Relaxed structures from a DFT study of interstitial H near the interface of amorphous Al2O3 on amorphous InGaZn4O7

They can include metastable forms and reference structures, such as a clean host or a free molecule. Learned potentials proposed many of the starting structures, and made any amorphous part.

A periodic cell (Al104Ga22HIn22O310Zn88, charge +1), relaxed in HSE06:
547
Lattice="11 11 0 -11 11 0 0 0 25.5228" pbc="T T T"
Al -7.378 12.361 0.003
Zn 3.563 15.388 0.033
Zn 3.543 4.381 0.069
O 2.171 11.328 0.062
Al 3.62 12.35 0.073
Zn 0.562 1.343 0.208
O -2.445 7.761 0.158
Zn 0.556 12.358 0.215
O -5.487 14.922 0.151
O 5.511 14.889 0.163
O -2.44 18.766 0.162
Al -0.311 4.585 0.346
Al -0.322 15.586 0.306
Zn -0.507 7.917 0.416
Zn -5.907 8.633 0.363
Zn 5.12 8.705 0.417
Zn 2.234 17.991 0.374
Zn -0.478 18.905 0.428
Zn 2.142 7.046 0.484
Ga -4.355 11.503 0.489
Ga 6.654 11.518 0.507
O -3.992 9.735 0.558
O 7.006 9.743 0.568
In -3.424 5.824 0.668
In -3.441 16.829 0.666
O -7.793 8.852 0.761
O 3.221 8.863 0.811
O 2.984 5.627 1.418
O -4.985 7.201 1.413
O 6.009 7.214 1.414
Zn -2.385 13.292 1.419
Zn 8.624 13.303 1.428
O 2.997 16.615 1.414
O -7.049 12.882 1.663
O 3.967 12.885 1.715
O -0.564 1.559 1.834
O -0.572 12.559 1.836
O -3.227 3.994 2.063
O -0.129 4.482 2.127
O 0.882 7.613 2.094
In -3.254 8.457 2.102
In 7.761 8.453 2.109
O -4.137 12.365 2.094
O 6.876 12.376 2.11
O -3.233 14.979 2.052
O -0.126 15.47 2.085
O 0.875 18.601 2.086
In -5.282 14.202 2.257
In 5.721 14.21 2.275
Zn 4.46 6.532 2.375
Zn 4.459 17.527 2.374
O -2.324 6.599 2.544
O -2.358 17.576 2.528
Zn 1.366 5.685 2.606
Zn -8.628 8.918 2.61
Zn 1.361 16.694 2.561
Zn 2.381 8.932 2.673
Zn -0.267 10.906 2.825
Zn 10.744 10.895 2.814
O -1.462 9.37 2.93
O -1.456 20.361 2.943
O -9.308 10.703 2.974
Ga -7.944 11.972 3.026
O 1.682 10.703 3.056
Ga 3.054 11.976 3.067
Zn 0.335 2.788 3.169
Zn 0.335 13.805 3.156
O 4.872 4.882 3.297
O 4.868 15.886 3.313
Zn -0.517 7.705 3.542
Zn -0.488 18.712 3.547
In -2.056 4.835 3.643
O -7.207 7.92 3.612
O 3.802 7.912 3.634
O -4.049 9.582 3.623
O 6.959 9.585 3.622
In -2.067 15.829 3.633
O 2.188 2.459 3.783
O -6.598 11.029 3.826
O 4.405 11.022 3.844
Zn -4.694 11.648 3.847
O 2.177 13.465 3.801
Zn 6.308 11.653 3.86
Zn -5.717 8.945 4.439
Zn 5.303 8.936 4.449
O -5.459 13.553 4.356
O 5.554 13.552 4.365
O 1.954 16.472 4.438
O 1.97 5.46 4.459
In 3.453 3.853 4.638
Ga -2.371 10.006 4.581
Ga 8.637 10.01 4.586
In 3.434 14.873 4.644
O -0.792 3.393 4.693
O -0.791 14.41 4.677
Zn -5.25 5.724 4.842
O -0.739 11.153 4.797
O 10.27 11.161 4.786
Zn -5.244 16.719 4.83
O 0.922 8.371 4.858
O 0.919 19.383 4.87
O -1.022 6.291 5.018
O -1.039 17.308 5.008
Zn 2.611 7.312 5.093
Zn 2.605 18.324 5.074
O -3.419 5.032 5.281
Zn -10.044 10.309 5.321
Zn 0.976 10.308 5.286
O -3.341 11.417 5.35
O -3.42 16.021 5.278
O 7.67 11.422 5.354
O -4.664 7.377 5.563
O 6.343 7.37 5.558
In 0.392 4.824 5.746
O -2.072 8.608 5.738
Zn -6.745 11.485 5.71
Zn 4.262 11.471 5.732
In 0.386 15.835 5.732
O -2.078 19.624 5.762
Ga -2.89 6.864 5.906
Zn -1.591 12.53 5.947
Zn 9.416 12.554 5.932
Ga -2.882 17.864 5.901
O 4.646 4.645 6.085
O 4.64 15.644 6.092
O -5.932 9.749 6.194
O 5.092 9.745 6.201
O -8.588 11.239 6.212
O 2.413 11.234 6.219
In -4.553 14.223 6.184
In 6.444 14.223 6.189
In -0.27 7.916 6.593
In -0.275 18.921 6.603
O 1.815 3.591 6.684
O 1.807 14.597 6.678
O 3.242 18.735 6.847
O 3.245 7.738 6.859
Zn -4.384 10.811 6.909
Zn 6.635 10.81 6.917
Zn 1.526 1.673 7.05
O -5.634 12.465 7.014
O 5.375 12.46 7.026
Zn 1.523 12.674 7.04
O -2.815 13.455 7.145
O 8.185 13.46 7.146
Zn -5.672 8.142 7.237
Zn 5.33 8.142 7.243
O 0.565 6.158 7.427
O 0.72 9.492 7.435
Zn -8.21 9.597 7.443
O 0.561 17.158 7.42
O 0.723 20.503 7.432
Zn 2.773 9.595 7.458
O -0.297 1.479 7.596
O -0.296 12.476 7.599
O -2.254 6.926 7.72
O -2.253 17.919 7.72
Zn 4.689 5.122 7.973
Zn 4.688 16.122 7.98
Zn 2.331 6.789 8.245
O -4.742 15.046 8.191
O 6.258 15.047 8.195
Zn 2.331 17.788 8.235
O -4.241 9.645 8.441
Ga 1.977 3.843 8.539
O -5.393 6.762 8.539
O 5.607 6.76 8.539
O 6.767 9.648 8.452
Ga 1.973 14.843 8.534
Zn -1.297 2.863 8.551
Zn 0.041 10.832 8.647
Zn -6.759 12.19 8.578
Zn 4.239 12.188 8.584
Zn -1.293 13.861 8.553
Zn 0.039 21.838 8.648
Zn -3.687 5.632 8.842
Zn -4 13.375 8.809
Zn 6.996 13.371 8.808
Zn -3.687 16.631 8.84
O -7.159 10.308 8.927
O 3.839 10.306 8.931
O -8.435 13.128 8.906
O 2.562 13.13 8.903
Zn -0.743 5.723 8.97
Zn -0.747 16.72 8.966
O 3.125 5.128 9.123
In -2.675 8.521 9.139
In 8.332 8.517 9.141
O 3.118 16.129 9.122
O -2.206 4.473 9.346
O -2.209 15.47 9.346
O 0.403 4.014 9.432
O 0.4 15.015 9.43
O -1.49 10.126 9.696
O 9.51 10.128 9.699
O 2.346 18.754 9.846
O 2.353 7.751 9.857
O -5.309 12.407 9.934
O 5.688 12.406 9.938
Zn -5.297 10.244 10.092
Zn 5.707 10.245 10.097
O -2.433 13.044 10.082
O 8.565 13.045 10.082
O -0.538 7.126 10.281
O -9.824 10.966 10.252
O 1.176 10.963 10.252
O -0.544 18.129 10.272
O -3.454 7.095 10.413
Zn -5.465 7.279 10.402
Zn 5.537 7.279 10.403
O -3.454 18.093 10.413
In -8.148 9.615 10.692
In 2.855 9.615 10.7
Ga -2.428 11.372 10.823
Ga 8.571 11.374 10.827
In -8.852 12.69 10.983
In 2.146 12.69 10.982
Ga -2.571 3.68 11.113
Ga 1.1 7.265 11.076
Ga -2.571 14.679 11.114
Ga 1.096 18.265 11.066
Zn 3.482 5.101 11.238
O -6.237 8.844 11.241
O 4.768 8.844 11.245
Zn 3.476 16.103 11.24
Zn 0.412 4.401 11.397
Zn -0.21 9.968 11.402
O -3.816 10.381 11.365
O 7.184 10.387 11.376
Ga -5.59 13.468 11.398
Ga 5.408 13.471 11.4
O -4.388 14.889 11.364
O 6.611 14.891 11.363
Zn 0.411 15.401 11.397
Zn -0.209 20.972 11.401
O -7.29 14.179 11.509
O 3.708 14.181 11.509
Zn -2.009 6.959 11.732
Zn -2.011 17.957 11.731
O -7.519 11.315 11.823
O 3.479 11.317 11.827
O -1.398 15.935 11.849
O -1.397 4.933 11.85
O -6.05 6.144 11.947
O 4.955 6.141 11.948
O 1.203 19.814 12.046
O 1.718 5.769 12.057
O 1.206 8.815 12.054
O 1.712 16.773 12.054
O 0.734 2.654 12.161
O -1.203 11.424 12.172
O 9.798 11.426 12.174
O 0.732 13.655 12.16
O -1.587 8.652 12.659
O -1.591 19.649 12.657
Zn -4.526 5.299 12.781
Zn -4.524 16.295 12.785
O -2.533 2.636 12.897
O -2.532 13.633 12.896
Zn 4.739 7.848 12.982
Zn -6.268 7.852 12.98
Zn -3.249 9.584 13.028
Zn 7.752 9.583 13.033
Ga -0.807 1.973 13.126
O -5.368 12.628 13.137
O 5.632 12.631 13.139
Ga -0.806 12.969 13.125
Al -6.884 11.534 13.422
Al 4.117 11.538 13.426
O -2.999 6.238 13.617
O -2.999 17.236 13.624
Zn 0.029 8.582 13.702
Zn 0.028 19.579 13.694
Zn -1.332 5.287 13.802
Zn -1.33 16.287 13.802
O 3.014 7.536 13.882
O 3.012 18.537 13.888
Al 2.02 6.071 14.03
Al 2.011 17.076 14.038
Zn 1.57 2.694 14.147
O -4.659 8.33 14.104
O 6.338 8.318 14.119
Ga -3.879 13.413 14.118
Ga 7.116 13.422 14.115
Zn -6.684 14.249 14.075
Zn 4.307 14.259 14.076
O 2.738 4.431 14.236
O 0.239 6.671 14.243
Zn 1.566 13.696 14.156
O 2.728 15.437 14.239
O 0.231 17.673 14.245
O -6.773 9.989 14.343
O 4.229 9.99 14.342
O -7.812 12.663 14.291
O 3.188 12.666 14.296
O -4.808 15.059 14.344
O 6.186 15.067 14.341
O 0.192 1.257 14.435
O -0.448 3.745 14.396
O 0.193 12.252 14.433
O -0.45 14.744 14.399
O -3.787 10.638 14.616
O 7.213 10.624 14.624
O 1.241 20.631 14.842
Al 2.859 8.924 14.943
O 1.244 9.636 14.853
Al -3.439 7.315 14.974
Al -8.142 8.924 14.95
Al -3.43 18.313 14.982
Al -5.211 9.76 15.252
Al 5.787 9.754 15.26
Al -10.628 11.003 15.561
Al 0.37 11.008 15.572
O -3.198 12.884 15.776
O 7.794 12.881 15.771
O -1.981 7.834 15.854
O -1.97 18.839 15.857
O 4.362 5.682 16.011
O 1.846 6.006 15.998
O -1.284 10.425 15.973
O 9.719 10.431 15.972
Al -2.875 11.176 15.988
Al 8.126 11.174 15.99
O 4.345 16.691 16.017
O 1.828 17.011 16.003
Al -0.231 3.777 16.111
Al 2.976 4.425 16.144
Al 0.212 6.7 16.061
Al -0.237 14.791 16.114
Al -5.097 15.763 16.058
Al 5.893 15.776 16.055
Al 0.196 17.712 16.067
O -4.194 6.374 16.231
O -6.405 14.238 16.165
O 4.592 14.248 16.16
Al 2.965 15.439 16.151
O 1.5 3.255 16.265
O 1.494 14.267 16.269
O -4.159 17.361 16.254
O -0.885 5.423 16.592
O -7.819 8.417 16.595
O 3.185 8.403 16.582
O -5.673 11.164 16.562
O 5.325 11.157 16.564
O -0.905 16.432 16.594
O -4.657 8.896 16.702
O 6.335 8.886 16.713
O -3.6 4.161 16.974
Al -1.271 8.96 16.967
O -3.607 15.149 16.983
Al -1.265 19.97 16.972
O 0.328 8.186 17.059
O -10.075 11.529 17.062
O 0.901 11.552 17.076
Al -6.153 12.781 17.12
Al 4.842 12.783 17.1
O 0.332 19.192 17.075
O -1.151 2.881 17.243
O -1.147 13.887 17.247
Al 3.505 6.487 17.384
Al 3.503 17.492 17.407
Al 1.626 1.992 17.526
Al -2.447 5.371 17.535
Al 1.619 13.011 17.534
Al -3.025 13.539 17.524
Al 7.962 13.54 17.511
Al -2.478 16.388 17.527
O -3.274 11.001 17.732
O 7.731 10.985 17.731
Al -4.585 7.451 17.79
Al 6.408 7.454 17.806
Al 1.92 8.639 17.814
Al 1.924 19.654 17.833
O 3.072 4.717 17.932
O 3.289 12.542 17.938
O 3.071 15.725 17.939
Al -4.93 10.235 17.973
Al 6.074 10.234 17.979
O -7.707 12.541 17.959
O -4.823 13.338 18.217
O 6.17 13.334 18.194
O -5.984 6.563 18.442
O 5.009 6.558 18.44
O -3.219 6.598 18.561
O 2.414 7.179 18.601
O -3.233 17.605 18.59
O 2.418 18.198 18.629
O -1.513 9.44 18.67
O -1.511 20.429 18.674
O -8.78 10.033 18.847
O 2.238 10.03 18.805
O 1.088 2.929 18.922
O 1.095 13.942 18.936
Al -0.817 3.068 19.09
O -1.829 4.583 19.098
O -5.007 8.818 19.082
O 5.97 8.814 19.097
O -2.181 12.88 19.085
O 8.781 12.89 19.072
Al -0.799 14.088 19.091
O -1.85 15.574 19.089
Al -2.083 11.123 19.218
Al 8.933 11.131 19.234
Al 3.339 11.34 19.229
O -5.907 11.128 19.327
O 5.092 11.127 19.328
Al -7.667 11.333 19.253
Al 2.476 4.151 19.459
Al 2.513 15.184 19.491
Al -5.261 14.112 19.716
Al 5.753 14.098 19.703
O -4.548 4.694 20.049
O 1.122 5.279 20.059
Al -2.827 5.632 20.142
Al -5.814 5.928 20.078
Al 5.172 5.94 20.079
O 0.721 8.388 20.066
Al -1.001 8.522 20.071
O -7.057 14.137 20.119
O 3.957 14.104 20.108
O -4.563 15.709 20.069
O 1.14 16.297 20.069
Al -2.812 16.632 20.148
Al -0.981 19.505 20.062
O 0.742 19.415 20.162
Al 2.004 6.932 20.29
O -0.271 11.213 20.322
O 10.675 11.252 20.259
Al 2.032 17.961 20.335
Al 1.227 10.101 20.373
Al -9.817 10.151 20.425
O -1.703 7.03 20.474
O -1.64 17.99 20.465
O 3.544 5.626 20.644
Al -5.946 8.636 20.569
Al 5.004 8.666 20.571
O -3.227 10.794 20.566
O 7.758 10.801 20.562
O 3.571 16.562 20.644
O -8.547 11.422 20.792
O 2.471 11.381 20.776
O -0.49 3.02 20.927
O 3.266 8.384 20.936
Al -4.884 11.338 20.855
Al 6.109 11.341 20.855
O -0.48 14.047 20.938
O -7.672 8.32 20.979
O -5.087 13.068 21.136
O 5.939 13.07 21.13
O -5.139 7.148 21.19
O 5.773 7.171 21.232
Al 0.526 4.356 21.408
Al 0.56 15.38 21.42
Al -0.266 12.45 21.644
O -1.469 20.188 21.64
Al -0.257 1.423 21.66
O -1.416 9.211 21.676
O -5.691 9.984 21.656
O 5.293 9.992 21.671
Al -6.714 13.629 21.843
Al 4.311 13.635 21.833
O 2.145 3.785 22.023
O -2.611 5.534 22.019
O 2.152 14.739 22.046
O -2.659 16.582 22.027
O 1.776 6.699 22.113
O 1.843 17.63 22.139
Al -1.973 7.271 22.202
Al -2.573 10.497 22.238
Al 8.418 10.484 22.225
Al -1.952 18.315 22.182
O 1.163 9.753 22.331
Al 3.206 5.311 22.436
O -10.053 10.095 22.366
O -1.765 12.148 22.522
O 9.237 12.129 22.521
Al 3.281 16.326 22.508
Al 2.605 8.345 22.607
Al -8.649 11.329 22.583
Al 2.411 11.32 22.552
Al -8.005 8.057 22.746
O 3.996 12.163 22.748
O -7.035 12.158 22.769
O -6.31 15.115 22.789
O 4.715 15.077 22.821
O 1.068 1.635 22.914
O 1.065 12.502 22.904
O -0.239 15.842 22.944
O -0.215 4.798 22.97
O -3.36 7.945 22.993
O 7.653 7.979 22.989
O -4.152 11.326 22.988
O 6.847 11.315 23.009
O 4.151 6.892 23.149
Al -5.017 7.211 23.078
Al 6.017 7.278 23.062
O -6.779 6.811 23.164
O -0.568 7.462 23.292
Al -2.056 15.604 23.326
O -0.554 18.505 23.272
Al -2.052 4.578 23.352
Al -0.378 9.264 23.356
Al -5.926 10.559 23.377
Al 5.089 10.577 23.396
O -3.465 14.405 23.388
O 7.554 14.374 23.407
Al -0.369 20.316 23.376
O -7.732 9.843 23.468
O 3.27 9.915 23.531
Al -3.11 12.681 23.539
Al 7.909 12.656 23.552
Al 0.824 17.362 23.649
Al 0.83 6.338 23.669
Al 1.631 3.267 23.752
Al 1.654 14.252 23.763
O -2.016 9.944 23.897
O 8.983 9.959 23.895
Al -4.981 15.248 23.983
Al 6.043 15.218 24.007
O 2.295 5.125 24.051
H 3.847 6.89 24.061
O -5.238 8.862 24.08
O 5.752 8.858 24.096
O 2.275 16.072 24.079
O -4.44 5.875 24.203
O 2.001 7.857 24.25
O -4.537 16.927 24.192
O 1.95 18.866 24.21
Al -3.3 8.896 24.543
Al 7.718 8.908 24.556
O -7.979 13.759 24.73
O 3.002 13.714 24.765
O 0.325 9.525 25.045
Al -8.871 9.575 24.987
O 0.363 14.154 25.043
O 0.413 3.176 25.105
O -1.919 4.739 25.13
Al 2.146 9.598 25.051
O -5.949 11.416 25.065
O 5.049 11.419 25.095
O -1.942 15.766 25.104
O 0.311 20.532 25.084
O -2.991 12.49 25.26
O 8.029 12.479 25.275
O 0.344 6.154 25.427
O -8.822 11.338 25.439
O 0.346 17.151 25.409
